Relaxed point defects in SbNaSr3O6 (C2)

Each is one defect in a periodic cell, named by the atoms that it adds and removes. Nearby atoms may have rearranged, and its site needn't be the most stable one. Unless it was free, the lattice is the bulk crystal's, which may come from another functional.

One interstitial Na atom (Na3O12Sb2Sr6, net moment 0.9 μB), relaxed in r2SCAN with the lattice free:
23
Lattice="6.9025 0.1005 -0.5629 7.5529 -5.0354 4.4093 -15.2659 -0.3254 -8.9284" pbc="T T T"
O -10.409 -0.366 -8.273
Sr -5.824 -0.236 -7.952
O -7.54 -1.881 -7.464
Sr -9.759 -2.126 -6.509
O -5.011 -1.424 -5.825
Na -7.237 -0.84 -5.381
O -0.162 -3.738 -3.865
O -3.582 -1.345 -3.324
Sr 1.237 -1.9 -2.801
Sr -2.172 -3.424 -2.491
O 2.556 -3.646 -1.575
O -0.926 -1.615 -1.341
O 5.043 -5.042 -1.165
O 1.685 -0.47 -0.788
Na 3.865 -1.691 -0.68
Sb 6.618 0.001 -0.496
Sb 3.239 -5.011 -0.224
Na 0.99 -2.776 0.051
O 1.457 -4.948 0.808
O 3.929 -3.491 0.989
Sr 5.969 -4.989 1.256
Sr 9.166 -3.307 2.389
O 6.753 -3.771 3.175
